Relaxed structures: In0.25Ga0.75Sb/GaSb on GaSb(001)

Each layer is strained to the substrate's lattice, and an alloy is one quasirandom cell.

A superlattice of the two layers (Ga41In7Sb48), relaxed in r2SCAN:
96
Lattice="8.6394 0 0 0 8.6394 0 0 0 37.2651" pbc="T T T"
Ga 4.378 0.004 0.793
In 8.593 0.004 0.79
Ga 4.364 4.316 0.794
Ga 8.589 4.317 0.776
Sb 2.151 4.321 2.22
Sb 2.256 0.001 2.308
Sb 6.48 4.308 2.405
Sb 6.398 0.012 2.493
In 2.167 2.186 3.988
Ga 6.459 2.181 4.014
In 2.166 6.455 3.988
Ga 6.459 6.458 3.964
Sb 4.395 2.172 5.644
Sb 8.553 2.159 5.622
Sb 4.419 6.466 5.608
Sb 8.528 6.478 5.586
Ga 4.366 4.335 7.135
Ga 8.587 4.334 7.133
Ga 4.368 8.622 7.137
Ga 8.587 8.622 7.135
Sb 2.169 4.397 8.584
Sb 2.159 8.549 8.603
Sb 6.477 0 8.731
Sb 6.464 4.32 8.709
In 2.179 2.165 10.241
Ga 6.457 2.176 10.237
Ga 2.184 6.458 10.223
Ga 6.463 6.465 10.231
Sb 8.63 6.401 11.716
Sb 8.532 2.243 11.813
Sb 4.341 6.478 11.8
Sb 4.425 2.154 11.892
Ga 4.375 4.34 13.373
Ga 8.575 4.35 13.366
Ga 4.394 8.612 13.384
In 8.583 8.613 13.392
Sb 2.153 4.324 14.787
Sb 2.263 8.638 14.887
Sb 6.474 4.348 15.005
Sb 6.394 8.615 15.107
In 2.173 2.192 16.557
Ga 6.454 2.187 16.568
In 2.174 6.451 16.564
Ga 6.453 6.454 16.62
Sb 4.401 2.187 18.216
Sb 8.548 2.164 18.174
Sb 4.389 6.454 18.238
Sb 8.559 6.477 18.194
Ga 4.35 0.006 19.715
Ga 8.603 0.005 19.707
Ga 8.605 4.315 19.713
Ga 4.352 4.315 19.766
Sb 2.155 0.006 21.204
Sb 2.147 4.316 21.223
Sb 6.479 0.003 21.274
Sb 6.492 4.318 21.294
Ga 2.156 6.485 22.744
Ga 2.156 2.157 22.752
Ga 6.484 2.156 22.798
Ga 6.484 6.485 22.793
Sb 0.011 2.158 24.3
Sb 4.31 2.16 24.294
Sb 0.012 6.483 24.295
Sb 4.309 6.481 24.29
Ga 0.006 0 25.818
Ga 4.316 0 25.817
Ga 0.006 4.321 25.818
Ga 4.315 4.321 25.818
Sb 2.158 0.001 27.34
Sb 6.484 0.001 27.334
Sb 2.16 4.321 27.346
Sb 6.482 4.321 27.34
Ga 2.157 2.156 28.861
Ga 6.486 2.157 28.864
Ga 2.158 6.485 28.862
Ga 6.486 6.485 28.864
Sb 4.318 2.148 30.374
Sb 0.007 2.159 30.395
Sb 0.006 6.482 30.395
Sb 4.318 6.493 30.374
Ga 0.009 0 31.925
Ga 4.314 0 31.92
Ga 0.009 4.321 31.918
Ga 4.314 4.321 31.864
Sb 6.478 0 33.433
Sb 2.189 4.322 33.426
Sb 6.454 4.321 33.389
Sb 2.165 -0.001 33.47
Ga 6.459 2.181 34.925
Ga 6.459 6.46 34.927
Ga 2.187 2.181 34.978
Ga 2.187 6.46 34.985
Sb 8.617 2.245 36.426
Sb 8.613 6.396 36.434
Sb 4.352 2.162 36.518
Sb 4.355 6.478 36.525
